Relaxed point defects in MgAl2Se4 (R-3m)

Each is one defect in a periodic cell, named by the atoms that it adds and removes. Nearby atoms may have rearranged, and its site needn't be the most stable one. Unless it was free, the lattice is the bulk crystal's, which may come from another functional.

One interstitial Al atom (Al15Mg7Se28, charge +1), relaxed in r2SCAN+rVV10:
50
Lattice="-9.6873 -3.3558 0 -7.7498 6.7116 0 -1.9375 -1.1186 -12.8975" pbc="T T T"
Mg -9.686 -1.118 -12.862
Se -9.669 -3.378 -11.48
Se -15.494 -0.001 -11.529
Se -11.648 0.007 -11.483
Se -7.741 0.031 -11.487
Se -3.882 0.068 -11.422
Se -13.621 3.329 -11.429
Se -9.635 3.342 -11.43
Al -11.628 4.486 -10.85
Al -9.596 -3.363 -9.166
Al -11.671 -0.069 -9.171
Al -15.495 0.003 -9.206
Al -7.796 0.088 -9.173
Al -3.882 -0.238 -9.022
Al -13.343 3.489 -9.033
Al -9.876 3.481 -9.032
Se -13.606 -1.198 -8.179
Se -9.692 -1.117 -8.174
Se -15.411 2.24 -8.186
Se -7.794 2.313 -8.18
Se -5.966 -1.028 -7.98
Se -11.611 2.093 -7.992
Se -9.546 5.668 -7.981
Se -5.817 3.338 -4.852
Se -9.707 -3.351 -4.784
Se -11.619 -0.013 -4.832
Se -7.764 0.002 -4.819
Se -3.867 -0.031 -4.792
Se -13.574 3.36 -4.838
Se -9.674 3.37 -4.786
Al -9.691 -1.113 -3.765
Al -5.836 -1.123 -3.778
Al -15.507 2.218 -3.825
Al -11.636 2.229 -3.824
Al -7.743 2.225 -3.774
Al -3.882 2.229 -3.823
Al -9.689 5.588 -3.714
Se -9.688 -1.053 -1.469
Se -5.872 -1.146 -1.48
Se -15.54 2.173 -1.527
Se -7.702 2.203 -1.476
Se -3.805 2.231 -1.526
Se -11.67 2.304 -1.527
Se -9.686 5.592 -1.392
Mg -9.603 -3.275 -0.154
Mg -3.988 0.03 -0.157
Mg -9.668 3.249 -0.158
Mg -11.622 0.117 -0.144
Mg -13.668 3.301 -0.14
Mg -5.717 3.297 -0.145

One interstitial Al atom (Al15Mg7Se28, charge +2, atomic moments summing to 0.4 μB), relaxed in r2SCAN+rVV10:
50
Lattice="-9.6873 -3.3558 0 -7.7498 6.7116 0 -1.9375 -1.1186 -12.8975" pbc="T T T"
Mg -9.689 -1.118 -12.879
Se -9.659 -3.375 -11.487
Se -15.5 0.003 -11.521
Se -11.656 -0.006 -11.488
Se -7.747 0.039 -11.491
Se -3.879 0.066 -11.38
Se -13.616 3.33 -11.381
Se -9.639 3.343 -11.38
Al -11.63 4.487 -10.917
Al -9.657 -3.343 -9.182
Al -15.5 0.007 -9.211
Al -11.637 -0.02 -9.183
Al -7.774 0.032 -9.186
Al -3.877 -0.041 -8.996
Al -13.525 3.382 -8.997
Al -9.71 3.388 -8.997
Se -9.694 -1.112 -8.158
Se -13.584 -1.103 -8.125
Se -15.511 2.222 -8.124
Se -7.73 2.246 -8.122
Se -5.892 -1.075 -8.037
Se -11.616 2.171 -8.042
Se -9.619 5.64 -8.033
Se -9.716 -3.36 -4.768
Se -11.614 -0.002 -4.846
Se -7.755 -0.004 -4.826
Se -3.858 -0.036 -4.77
Se -5.809 3.333 -4.848
Se -13.577 3.354 -4.848
Se -9.669 3.375 -4.768
Al -9.691 -1.11 -3.778
Al -5.835 -1.134 -3.785
Al -15.505 2.214 -3.831
Al -11.639 2.232 -3.832
Al -7.736 2.218 -3.78
Al -3.868 2.234 -3.829
Al -9.688 5.583 -3.682
Se -5.887 -1.16 -1.483
Se -9.696 -1.035 -1.477
Se -15.545 2.16 -1.527
Se -7.682 2.196 -1.478
Se -3.786 2.231 -1.527
Se -11.678 2.321 -1.53
Se -9.686 5.589 -1.34
Mg -9.574 -3.249 -0.191
Mg -4.026 0.039 -0.193
Mg -11.627 0.137 -0.169
Mg -9.657 3.207 -0.193
Mg -13.681 3.293 -0.164
Mg -5.701 3.289 -0.172

Mg in place of one Al atom (Al31Mg17Se64, charge -1), relaxed in r2SCAN+rVV10:
112
Lattice="-15.4997 0 0 -7.7498 -13.4231 0 -7.7498 4.4744 12.8975" pbc="T T T"
Mg -7.75 -13.421 -0.001
Se -21.31 -12.301 1.43
Se -17.432 -12.3 1.43
Se -13.569 -12.301 1.43
Se -9.69 -12.301 1.431
Se -19.37 -8.941 1.43
Se -15.499 -8.947 1.437
Se -11.629 -8.944 1.43
Se -7.75 -8.922 1.419
Se -17.438 -5.596 1.43
Se -13.56 -5.597 1.43
Se -15.499 -2.237 1.431
Se -11.605 -2.246 1.419
Se -3.895 -2.247 1.42
Se -9.699 -5.599 1.462
Se -5.8 -5.598 1.462
Se -7.75 -2.22 1.462
Al -23.249 -8.931 3.702
Al -19.375 -8.936 3.714
Al -15.499 -8.94 3.722
Al -11.623 -8.937 3.714
Al -21.305 -5.588 3.737
Al -17.44 -5.585 3.714
Al -13.558 -5.586 3.714
Al -9.693 -5.589 3.737
Al -19.382 -2.233 3.703
Al -15.499 -2.231 3.717
Al -11.617 -2.234 3.702
Al -7.75 -2.221 3.738
Al -17.439 1.128 3.716
Al -13.56 1.129 3.716
Al -9.685 1.124 3.714
Al -5.815 1.124 3.714
Se -21.314 -10.053 4.758
Se -17.439 -10.061 4.768
Se -13.559 -10.06 4.768
Se -9.684 -10.054 4.758
Se -19.362 -6.709 4.785
Se -15.499 -6.7 4.768
Se -11.635 -6.71 4.785
Se -7.749 -6.705 4.783
Se -17.442 -3.347 4.759
Se -13.556 -3.348 4.759
Se -9.689 -3.347 4.783
Se -5.811 -3.346 4.783
Se -15.499 0.009 4.766
Se -11.622 0.003 4.758
Se -7.75 0.022 4.785
Se -3.878 0.004 4.759
Se -15.5 -2.405 8.031
Se -17.575 1.194 8.034
Se -13.424 1.193 8.034
Se -23.25 -8.964 8.141
Se -15.499 -8.953 8.13
Se -27.144 -8.931 8.129
Se -19.356 -8.931 8.132
Se -25.191 -5.6 8.143
Se -21.309 -5.601 8.142
Se -17.446 -5.625 8.128
Se -13.554 -5.624 8.13
Se -23.25 -2.238 8.143
Se -19.366 -2.237 8.143
Se -11.633 -2.236 8.142
Se -21.341 1.119 8.131
Se -9.659 1.12 8.129
Mg -15.5 -0.007 9.065
Al -25.218 -10.095 9.158
Al -21.283 -10.096 9.158
Al -17.435 -10.071 9.176
Al -13.563 -10.071 9.176
Al -23.25 -6.731 9.18
Al -19.366 -6.72 9.191
Al -15.5 -6.718 9.175
Al -11.634 -6.721 9.191
Al -21.3 -3.355 9.18
Al -17.401 -3.376 9.158
Al -13.597 -3.374 9.158
Al -9.7 -3.353 9.18
Al -19.369 0.033 9.158
Al -11.629 0.034 9.158
Al -7.751 0.005 9.191
Se -27.125 -6.71 11.479
Se -23.25 -6.712 11.469
Se -19.373 -6.711 11.479
Se -15.498 -6.715 11.464
Se -25.187 -3.353 11.469
Se -21.31 -3.354 11.469
Se -17.435 -3.358 11.452
Se -13.562 -3.358 11.452
Se -23.249 0.002 11.48
Se -19.377 0.003 11.452
Se -15.499 0.004 11.501
Se -11.622 0.005 11.452
Se -21.316 3.359 11.464
Se -17.441 3.358 11.452
Se -13.559 3.359 11.452
Se -9.683 3.36 11.465
Mg -25.186 -5.59 12.894
Mg -21.313 -5.592 12.894
Mg -17.432 -5.58 12.89
Mg -13.566 -5.579 12.89
Mg -23.248 -2.236 12.894
Mg -19.36 -2.229 12.881
Mg -15.499 -2.179 12.868
Mg -11.637 -2.226 12.881
Mg -21.3 1.118 12.891
Mg -17.39 1.093 12.869
Mg -13.61 1.094 12.87
Mg -9.699 1.119 12.891
Mg -19.368 4.467 12.89
Mg -15.501 4.461 12.882
Mg -11.633 4.467 12.891

Al in place of one Mg atom (Al33Mg15Se64, charge +1), relaxed in r2SCAN+rVV10:
112
Lattice="-15.4997 0 0 -7.7498 -13.4231 0 -7.7498 4.4744 12.8975" pbc="T T T"
Mg -11.654 -13.417 -0.001
Mg -21.293 -10.046 -0.001
Mg -9.696 -10.041 0.001
Mg -11.625 -6.711 0
Mg -7.748 -6.703 0.001
Mg -3.875 -6.712 0
Mg -13.554 -3.382 0
Mg -9.681 -3.362 0.002
Mg -5.822 -3.358 0.002
Mg -1.957 -3.377 -0.001
Mg -11.597 -0.006 0.001
Mg -7.75 0 0
Al 0 0 0
Se -21.381 -12.347 1.374
Se -17.446 -12.298 1.438
Se -13.558 -12.295 1.438
Se -9.617 -12.343 1.374
Se -19.37 -8.957 1.438
Se -11.626 -8.958 1.438
Se -7.745 -8.952 1.424
Se -15.501 -8.949 1.44
Se -17.429 -5.588 1.438
Se -13.573 -5.592 1.438
Se -9.692 -5.597 1.432
Se -5.807 -5.594 1.432
Se -15.503 -2.154 1.374
Se -11.632 -2.24 1.425
Se -7.752 -2.231 1.433
Se -3.874 -2.229 1.424
Al -23.248 -8.938 3.71
Al -19.365 -8.941 3.724
Al -15.5 -8.942 3.726
Al -11.634 -8.939 3.725
Al -21.311 -5.586 3.719
Al -17.435 -5.595 3.724
Al -13.568 -5.595 3.725
Al -9.688 -5.586 3.72
Al -19.379 -2.231 3.709
Al -15.501 -2.211 3.695
Al -11.623 -2.233 3.71
Al -7.75 -2.229 3.72
Al -17.42 1.117 3.695
Al -13.579 1.115 3.694
Al -9.681 1.132 3.724
Al -5.818 1.134 3.724
Se -21.311 -10.079 4.742
Se -9.687 -10.077 4.743
Se -17.423 -3.34 4.742
Se -13.579 -3.341 4.743
Se -11.64 0.015 4.742
Se -3.86 0.017 4.742
Se -17.435 -10.06 4.782
Se -13.564 -10.059 4.782
Se -19.375 -6.705 4.776
Se -15.501 -6.707 4.782
Se -11.625 -6.704 4.776
Se -7.75 -6.709 4.769
Se -9.692 -3.347 4.769
Se -5.809 -3.346 4.769
Se -15.5 0.007 4.76
Se -7.749 0.007 4.776
Se -23.251 -8.956 8.121
Se -15.5 -8.956 8.138
Se -25.191 -5.602 8.128
Se -21.309 -5.602 8.128
Se -23.25 -2.24 8.128
Se -19.375 -2.245 8.122
Se -15.499 -2.241 8.115
Se -11.625 -2.244 8.121
Se -17.437 1.11 8.115
Se -13.565 1.112 8.115
Se -27.141 -8.966 8.156
Se -19.36 -8.963 8.155
Se -17.421 -5.608 8.155
Se -13.577 -5.609 8.155
Se -21.313 1.128 8.155
Se -9.689 1.131 8.155
Al -25.182 -10.083 9.174
Al -21.319 -10.081 9.173
Al -17.421 -10.063 9.203
Al -13.58 -10.066 9.203
Al -23.25 -6.72 9.178
Al -19.377 -6.715 9.188
Al -15.499 -6.738 9.203
Al -11.622 -6.718 9.188
Al -21.312 -3.362 9.179
Al -17.433 -3.353 9.173
Al -13.565 -3.353 9.173
Al -9.689 -3.362 9.178
Al -19.366 -0.009 9.174
Al -15.5 -0.006 9.171
Al -11.636 -0.007 9.172
Al -7.752 -0.011 9.188
Se -15.497 -6.794 11.524
Se -27.126 -6.719 11.474
Se -23.248 -6.718 11.465
Se -19.369 -6.708 11.473
Se -25.193 -3.355 11.465
Se -21.308 -3.352 11.466
Se -17.427 -3.357 11.46
Se -13.572 -3.361 11.459
Se -23.255 0.003 11.473
Se -19.374 0.01 11.46
Se -15.5 0 11.458
Se -11.63 0.008 11.459
Se -17.443 3.347 11.46
Se -13.554 3.35 11.459
Se -21.384 3.395 11.524
Se -9.619 3.398 11.524
Mg -25.178 -5.591 12.896
Mg -21.319 -5.586 12.896
Mg -23.252 -2.246 12.896

One Al vacancy (Al13Mg7Se28, charge -3), relaxed in r2SCAN+rVV10:
48
Lattice="-9.6873 -3.3558 0 -7.7498 6.7116 0 -1.9375 -1.1186 -12.8975" pbc="T T T"
Se -9.734 -3.371 -11.45
Se -7.7 -0.031 -11.467
Se -11.617 0.063 -11.475
Se -15.494 0.006 -11.449
Se -3.867 0.025 -11.396
Se -9.664 3.34 -11.396
Se -13.577 3.351 -11.421
Al -9.7 -3.343 -9.174
Al -15.496 0.012 -9.171
Al -11.628 0.025 -9.202
Al -7.745 0.011 -9.194
Al -13.574 3.362 -9.156
Al -3.872 0.018 -9.126
Al -9.678 3.366 -9.126
Se -13.558 -1.08 -8.096
Se -9.698 -1.094 -8.131
Se -5.828 -1.114 -8.095
Se -15.521 2.24 -8.1
Se -11.639 2.242 -8.095
Se -7.728 2.23 -8.092
Se -9.688 5.604 -8.067
Se -9.589 -3.325 -4.797
Se -3.98 0.058 -4.811
Se -9.685 3.22 -4.822
Se -11.649 -0.063 -4.695
Se -7.75 -0.024 -4.679
Se -13.501 3.329 -4.694
Se -5.832 3.396 -4.698
Al -7.834 2.257 -3.752
Al -9.683 -1.233 -3.74
Al -5.736 -1.083 -3.748
Al -3.93 2.139 -3.734
Al -11.514 2.217 -3.742
Al -15.55 2.306 -3.729
Se -9.679 5.595 -1.527
Se -9.674 -1.121 -1.413
Se -5.815 -1.113 -1.42
Se -15.482 2.247 -1.403
Se -11.619 2.216 -1.417
Se -7.747 2.226 -1.424
Se -3.891 2.246 -1.409
Mg -3.734 -0.072 -0.132
Mg -9.684 3.508 -0.139
Mg -7.878 6.631 -0.117
Mg -11.608 -0.009 -0.034
Mg -7.745 -0.001 -0.026
Mg -5.823 3.349 -0.03
Mg -13.558 3.372 -0.036

One Al vacancy (Al13Mg7Se28, charge -1), loosely relaxed in r2SCAN+rVV10:
48
Lattice="-9.6873 -3.3558 0 -7.7498 6.7116 0 -1.9375 -1.1186 -12.8975" pbc="T T T"
Mg -13.564 -1.094 -12.89
Mg -9.743 -1.081 -12.866
Mg -5.862 -1.098 -12.894
Mg -15.55 2.209 -12.875
Mg -7.827 2.286 -12.889
Se -9.801 3.44 -11.569
Se -3.884 0.002 -11.493
Se -13.58 3.368 -11.475
Se -9.706 -3.338 -11.401
Se -15.532 0.003 -11.435
Se -11.655 0.024 -11.428
Se -7.796 0.042 -11.422
Al -15.496 0.03 -9.156
Al -3.862 0.013 -9.205
Al -13.562 3.363 -9.187
Al -9.722 3.401 -9.25
Al -9.685 -3.338 -9.118
Al -11.623 0.009 -9.144
Al -7.758 0.027 -9.146
Se -7.786 2.291 -8.163
Se -13.568 -1.129 -8.109
Se -9.692 -1.095 -8.077
Se -5.797 -1.1 -8.134
Se -15.481 2.249 -8.093
Se -11.621 2.264 -8.139
Se -9.713 5.595 -8.112
Se -9.52 3.056 -4.864
Se -9.421 -3.41 -4.849
Se -11.494 -0.164 -4.716
Se -7.459 -0.108 -4.68
Se -5.607 3.216 -4.695
Se -13.352 3.265 -4.709
Se -3.326 -0.329 -3.919
Al -9.467 -1.317 -3.785
Al -11.368 2.119 -3.76
Al -15.396 2.197 -3.773
Al -7.666 2.163 -3.748
Al -5.629 -1.292 -3.56
Al -3.689 2.149 -3.562
Se -9.978 5.767 -1.845
Se -9.685 -1.066 -1.47
Se -15.547 2.247 -1.445
Se -11.666 2.213 -1.446
Se -7.779 2.267 -1.425
Se -5.896 -1.144 -1.295
Se -3.924 2.31 -1.296
Mg -9.676 -3.238 -0.095
Mg -9.781 3.326 -0.099

One Al vacancy (Al13Mg7Se28, charge -2, atomic moments summing to 0.6 μB), loosely relaxed in r2SCAN+rVV10:
48
Lattice="-9.6873 -3.3558 0 -7.7498 6.7116 0 -1.9375 -1.1186 -12.8975" pbc="T T T"
Se -15.499 -0.011 -11.454
Se -7.723 -0.041 -11.458
Se -9.724 -3.371 -11.437
Se -11.626 0.03 -11.45
Se -3.874 -0.011 -11.421
Se -13.605 3.32 -11.404
Se -9.655 3.315 -11.392
Al -9.703 -3.347 -9.153
Al -15.498 -0.001 -9.167
Al -11.631 0.008 -9.168
Al -7.752 0.005 -9.174
Al -3.875 -0.003 -9.134
Al -13.574 3.36 -9.125
Al -9.69 3.365 -9.108
Se -13.566 -1.108 -8.102
Se -9.696 -1.101 -8.112
Se -5.829 -1.116 -8.088
Se -15.521 2.228 -8.102
Se -11.643 2.233 -8.083
Se -7.74 2.23 -8.096
Se -9.694 5.6 -8.063
Se -9.591 -3.322 -4.792
Se -3.946 0.054 -4.805
Se -9.678 3.279 -4.807
Se -11.631 -0.035 -4.693
Se -7.742 0.008 -4.677
Se -13.498 3.357 -4.7
Se -5.818 3.405 -4.703
Al -9.667 -1.218 -3.763
Al -5.728 -1.059 -3.758
Al -3.913 2.149 -3.764
Al -11.51 2.249 -3.759
Al -7.828 2.288 -3.767
Al -15.534 2.32 -3.748
Se -9.657 5.643 -1.557
Se -9.69 -1.136 -1.419
Se -5.828 -1.09 -1.421
Se -15.466 2.218 -1.414
Se -3.829 2.198 -1.42
Se -11.592 2.275 -1.418
Se -7.793 2.296 -1.419
Mg -3.795 -0.108 -0.05
Mg -11.603 0.005 -0.013
Mg -7.762 0.002 -0.002
Mg -5.796 3.312 -0.026
Mg -13.583 3.369 -0.032
Mg -9.702 3.486 -0.002
Mg -7.803 6.619 -0.047

One Al vacancy (Al13Mg7Se28, charge +1), loosely relaxed in r2SCAN+rVV10:
48
Lattice="-9.6873 -3.3558 0 -7.7498 6.7116 0 -1.9375 -1.1186 -12.8975" pbc="T T T"
Mg -9.752 -1.16 -12.805
Mg -15.513 2.322 -12.84
Mg -11.565 -4.299 -12.681
Mg -6.044 -0.985 -12.741
Mg -11.71 2.079 -12.648
Se -9.756 3.412 -11.571
Se -3.972 0.016 -11.48
Se -15.547 0.064 -11.459
Se -13.568 3.442 -11.457
Se -11.69 -0.11 -11.374
Se -7.926 0.116 -11.399
Se -9.629 -3.322 -11.343
Al -15.546 0.035 -9.157
Al -3.937 0.025 -9.163
Al -9.752 3.399 -9.236
Al -11.681 0.008 -9.079
Al -7.832 0.043 -9.098
Al -13.611 3.404 -9.141
Al -9.728 -3.329 -9.047
Se -13.638 -1.111 -8.097
Se -5.881 -1.079 -8.11
Se -15.52 2.254 -8.077
Se -11.66 2.281 -8.133
Se -7.835 2.308 -8.134
Se -9.765 5.595 -8.127
Se -9.745 -1.093 -8.022
Se -7.732 -0.098 -4.755
Se -5.701 3.318 -4.83
Se -9.717 -3.413 -4.657
Se -11.564 -0.006 -4.707
Se -3.841 -0.041 -4.732
Se -13.481 3.348 -4.734
Se -9.624 3.402 -4.634
Al -7.664 2.168 -3.901
Al -3.837 2.1 -3.776
Al -15.458 2.209 -3.845
Al -9.668 -1.179 -3.688
Al -5.696 -1.078 -3.746
Al -11.575 2.229 -3.691
Se -8.342 4.757 -2.795
Se -15.647 2.258 -1.484
Se -7.82 2.391 -1.539
Se -9.747 -1.1 -1.37
Se -5.872 -1.048 -1.406
Se -3.877 2.207 -1.441
Se -11.645 2.363 -1.381
Mg -11.71 0.056 -0.022
Mg -5.78 3.383 -0.026

One Al vacancy (Al13Mg7Se28, atomic moments summing to 0.6 μB), loosely relaxed in r2SCAN+rVV10:
48
Lattice="-9.6873 -3.3558 0 -7.7498 6.7116 0 -1.9375 -1.1186 -12.8975" pbc="T T T"
Mg -15.442 2.269 -12.895
Mg -11.453 -4.383 -12.706
Mg -5.999 -0.982 -12.727
Mg -11.631 2.037 -12.696
Se -3.883 -0.012 -11.483
Se -13.515 3.41 -11.482
Se -9.721 3.389 -11.491
Se -9.576 -3.275 -11.375
Se -11.64 -0.123 -11.37
Se -15.504 0.031 -11.435
Se -7.873 0.104 -11.373
Al -15.516 0.058 -9.151
Al -3.903 0.061 -9.172
Al -13.58 3.436 -9.171
Al -9.716 3.434 -9.175
Al -9.7 -3.282 -9.092
Al -11.654 0.044 -9.084
Al -7.786 0.079 -9.087
Se -13.604 -1.082 -8.084
Se -5.84 -1.06 -8.103
Se -15.501 2.294 -8.099
Se -11.659 2.307 -8.119
Se -7.792 2.329 -8.096
Se -9.727 5.653 -8.107
Se -9.715 -1.059 -8.019
Se -9.741 3.134 -4.9
Se -3.956 -0.055 -4.804
Se -9.725 -3.348 -4.687
Se -11.716 -0.088 -4.693
Se -7.782 -0.092 -4.688
Se -13.59 3.284 -4.666
Se -5.858 3.308 -4.726
Al -3.97 2.03 -3.751
Al -11.615 2.185 -3.753
Al -7.852 2.213 -3.768
Al -9.748 -1.092 -3.677
Al -5.751 -1.133 -3.738
Al -15.583 2.137 -3.673
Se -8.645 5.254 -3.036
Se -9.742 -1.187 -1.374
Se -5.765 -1.087 -1.398
Se -3.867 2.194 -1.421
Se -15.445 2.276 -1.357
Se -11.561 2.308 -1.429
Se -7.807 2.31 -1.428
Mg -7.758 0.021 -0.051
Mg -11.665 0.032 -0.035
Mg -5.798 3.379 -0.034

One Mg vacancy (Al14Mg6Se28, charge -2), loosely relaxed in r2SCAN+rVV10:
48
Lattice="-9.6873 -3.3558 0 -7.7498 6.7116 0 -1.9375 -1.1186 -12.8975" pbc="T T T"
Mg -9.723 -1.206 -12.892
Mg -5.72 -1.102 -12.894
Mg -7.808 2.316 -12.891
Se -9.738 -3.393 -11.459
Se -15.464 -0.029 -11.478
Se -11.617 0.045 -11.48
Se -7.751 0.007 -11.502
Se -3.804 -0.036 -11.467
Se -13.599 3.351 -11.481
Se -9.69 3.433 -11.466
Al -9.68 -3.338 -9.215
Al -15.493 0.013 -9.2
Al -11.625 0.018 -9.202
Al -7.748 0.016 -9.222
Al -3.877 0.018 -9.223
Al -13.566 3.371 -9.202
Al -9.684 3.367 -9.222
Se -13.561 -1.096 -8.131
Se -9.688 -1.087 -8.141
Se -5.829 -1.11 -8.142
Se -15.491 2.24 -8.131
Se -11.639 2.249 -8.138
Se -7.74 2.241 -8.142
Se -9.691 5.605 -8.102
Se -9.685 -3.369 -4.798
Se -11.636 -0.005 -4.76
Se -7.737 -0.015 -4.765
Se -3.882 -0.005 -4.77
Se -13.546 3.344 -4.758
Se -9.686 3.32 -4.762
Se -5.815 3.331 -4.771
Al -9.691 -1.131 -3.679
Al -5.81 -1.136 -3.7
Al -15.5 2.216 -3.679
Al -11.626 2.218 -3.68
Al -7.751 2.216 -3.699
Al -3.882 2.223 -3.702
Al -9.695 5.57 -3.687
Se -9.683 -1.196 -1.435
Se -5.772 -1.114 -1.421
Se -11.621 2.23 -1.4
Se -7.755 2.193 -1.421
Se -15.565 2.274 -1.435
Se -3.908 2.266 -1.423
Se -9.631 5.631 -1.443
Mg -11.566 -0.077 -0.011
Mg -13.649 3.341 -0.008
Mg -9.65 3.443 -0.01

One Mg vacancy (Al14Mg6Se28), relaxed in r2SCAN+rVV10:
48
Lattice="-9.6873 -3.3558 0 -7.7498 6.7116 0 -1.9375 -1.1186 -12.8975" pbc="T T T"
Mg -9.657 -1.228 -12.863
Mg -15.575 2.222 -12.896
Mg -7.813 2.329 -12.882
Se -9.837 -3.502 -11.47
Se -15.472 -0.079 -11.477
Se -3.757 -0.133 -11.473
Se -11.598 -0.014 -11.494
Se -7.762 0.002 -11.48
Se -13.625 3.334 -11.471
Se -9.753 3.41 -11.437
Al -9.687 -3.375 -9.199
Al -15.508 -0.013 -9.175
Al -11.632 -0.024 -9.187
Al -7.761 -0.005 -9.181
Al -3.881 -0.023 -9.19
Al -13.576 3.337 -9.173
Al -9.707 3.351 -9.145
Se -13.573 -1.136 -8.139
Se -9.696 -1.13 -8.141
Se -5.833 -1.138 -8.137
Se -15.508 2.211 -8.125
Se -11.653 2.204 -8.125
Se -7.758 2.224 -8.123
Se -9.7 5.578 -8.085
Se -9.674 -3.345 -4.816
Se -11.616 0.014 -4.778
Se -7.721 0.03 -4.774
Se -3.867 0.025 -4.776
Se -13.542 3.372 -4.768
Se -9.678 3.365 -4.761
Se -5.802 3.372 -4.761
Al -9.669 -1.118 -3.757
Al -5.797 -1.104 -3.729
Al -11.615 2.243 -3.721
Al -15.493 2.26 -3.711
Al -7.742 2.26 -3.714
Al -3.866 2.25 -3.727
Al -9.688 5.611 -3.702
Se -9.62 -1.174 -1.464
Se -5.748 -1.097 -1.431
Se -11.61 2.234 -1.422
Se -7.775 2.25 -1.408
Se -3.9 2.316 -1.426
Se -15.617 2.368 -1.428
Se -9.535 5.738 -1.432
Mg -11.56 -0.093 -0.019
Mg -3.798 0.015 -0.007
Mg -9.715 3.464 -0.038

One Mg vacancy (Al14Mg6Se28, charge -1, atomic moments summing to 0.7 μB), relaxed in r2SCAN+rVV10:
48
Lattice="-9.6873 -3.3558 0 -7.7498 6.7116 0 -1.9375 -1.1186 -12.8975" pbc="T T T"
Mg -9.68 -1.22 -12.868
Mg -7.811 2.332 -12.893
Se -9.788 -3.451 -11.461
Se -15.465 -0.055 -11.481
Se -3.76 -0.102 -11.471
Se -11.604 0.02 -11.491
Se -7.757 0.018 -11.491
Se -13.614 3.348 -11.477
Se -9.731 3.427 -11.454
Al -9.68 -3.348 -9.205
Al -15.499 0.003 -9.19
Al -11.626 0.002 -9.198
Al -7.755 0.014 -9.202
Al -3.878 0.004 -9.208
Al -13.569 3.357 -9.19
Al -9.696 3.365 -9.183
Se -13.564 -1.109 -8.137
Se -9.691 -1.101 -8.139
Se -5.831 -1.118 -8.144
Se -15.498 2.228 -8.13
Se -11.644 2.23 -8.132
Se -7.75 2.241 -8.132
Se -9.695 5.595 -8.1
Se -9.678 -3.362 -4.803
Se -11.623 -0.003 -4.769
Se -7.731 0.005 -4.768
Se -3.877 0.008 -4.77
Se -9.684 3.335 -4.762
Se -5.81 3.346 -4.765
Se -13.544 3.353 -4.762
Al -9.678 -1.132 -3.719
Al -5.806 -1.124 -3.712
Al -15.495 2.232 -3.692
Al -11.621 2.224 -3.699
Al -7.748 2.234 -3.703
Al -3.874 2.234 -3.712
Al -9.694 5.583 -3.696
Se -9.642 -1.19 -1.448
Se -5.759 -1.111 -1.425
Se -11.615 2.218 -1.41
Se -7.769 2.216 -1.41
Se -15.614 2.338 -1.429
Se -3.908 2.291 -1.422
Se -9.585 5.687 -1.441
Mg -11.562 -0.096 -0.009
Mg -3.794 0.019 0
Mg -13.642 3.336 -0.004
Mg -9.693 3.456 -0.033

One Mg vacancy (Al14Mg6Se28, charge +2), loosely relaxed in r2SCAN+rVV10:
48
Lattice="-9.6873 -3.3558 0 -7.7498 6.7116 0 -1.9375 -1.1186 -12.8975" pbc="T T T"
Mg -5.814 -0.912 -12.722
Mg -11.545 2.289 -12.673
Mg -7.907 2.291 -12.71
Mg -15.446 2.429 -12.698
Mg -9.508 -1.01 -12.577
Mg -13.708 -0.921 -12.562
Se -9.77 -3.29 -11.538
Se -3.788 0.115 -11.541
Se -9.71 3.637 -11.517
Se -11.6 0.044 -11.412
Se -15.648 0.185 -11.414
Se -13.485 3.507 -11.435
Se -7.679 0.154 -11.301
Al -9.71 -3.223 -9.239
Al -3.869 0.125 -9.24
Al -9.693 3.467 -9.235
Al -15.523 0.132 -9.108
Al -11.625 0.11 -9.099
Al -13.533 3.481 -9.128
Al -7.749 0.12 -9.002
Se -15.514 2.387 -8.152
Se -9.703 5.708 -8.164
Se -13.584 -1.012 -8.124
Se -9.707 -1.035 -8.07
Se -5.775 -1.003 -8.09
Se -11.606 2.348 -8.111
Se -7.783 2.387 -8.072
Se -17.425 3.036 -5.093
Se -3.936 -0.203 -4.817
Se -9.689 3.043 -4.794
Se -5.819 3.026 -4.801
Se -13.476 3.095 -4.8
Se -11.546 -0.317 -4.575
Se -7.799 -0.33 -4.585
Al -15.497 1.966 -4.022
Al -9.694 5.347 -4.035
Al -9.679 -1.654 -3.757
Al -5.778 -1.394 -3.668
Al -11.594 1.988 -3.626
Al -7.771 1.987 -3.646
Al -3.897 1.989 -3.648
Se -9.631 5.736 -1.661
Se -15.584 2.338 -1.648
Se -9.685 -2.863 -1.407
Se -5.73 -1.07 -1.39
Se -7.824 2.153 -1.36
Se -3.92 2.447 -1.384
Se -11.587 2.317 -1.349

One Mg vacancy (Al14Mg6Se28, charge +1, atomic moments summing to 0.6 μB), relaxed in r2SCAN+rVV10:
48
Lattice="-9.6873 -3.3558 0 -7.7498 6.7116 0 -1.9375 -1.1186 -12.8975" pbc="T T T"
Mg -9.652 -1.285 -12.857
Mg -5.706 -1.085 -12.861
Mg -15.506 2.286 -12.814
Mg -7.89 2.105 -12.683
Mg -13.668 -1.159 -12.592
Se -3.726 -0.115 -11.46
Se -11.574 -0.015 -11.504
Se -9.728 3.495 -11.466
Se -9.8 -3.518 -11.388
Se -7.764 -0.132 -11.382
Se -15.629 0.012 -11.426
Se -13.564 3.338 -11.429
Al -11.62 -0.037 -9.185
Al -3.891 -0.016 -9.184
Al -9.691 3.36 -9.15
Al -9.681 -3.391 -9.102
Al -15.525 0.001 -9.115
Al -7.752 -0.037 -9.079
Al -13.554 3.337 -9.137
Se -13.572 -1.126 -8.141
Se -9.713 -1.144 -8.081
Se -5.804 -1.146 -8.078
Se -15.481 2.217 -8.066
Se -11.617 2.188 -8.135
Se -7.768 2.22 -8.091
Se -9.717 5.57 -8.069
Se -9.727 -3.473 -4.972
Se -7.681 -0.042 -4.761
Se -3.881 0.008 -4.778
Se -13.485 3.316 -4.758
Se -9.687 3.259 -4.771
Se -5.782 3.335 -4.677
Se -11.553 -0.105 -4.64
Al -9.57 -1.318 -3.857
Al -15.528 2.29 -3.866
Al -5.755 -1.159 -3.692
Al -11.586 2.16 -3.654
Al -7.749 2.199 -3.692
Al -9.739 5.511 -3.748
Al -3.852 2.179 -3.632
Se -9.328 -1.837 -1.541
Se -15.826 2.778 -1.549
Se -9.69 5.619 -1.494
Se -5.703 -1.119 -1.392
Se -11.659 2.096 -1.359
Se -7.799 2.144 -1.388
Se -3.949 2.357 -1.339
Mg -9.736 3.435 -0.067
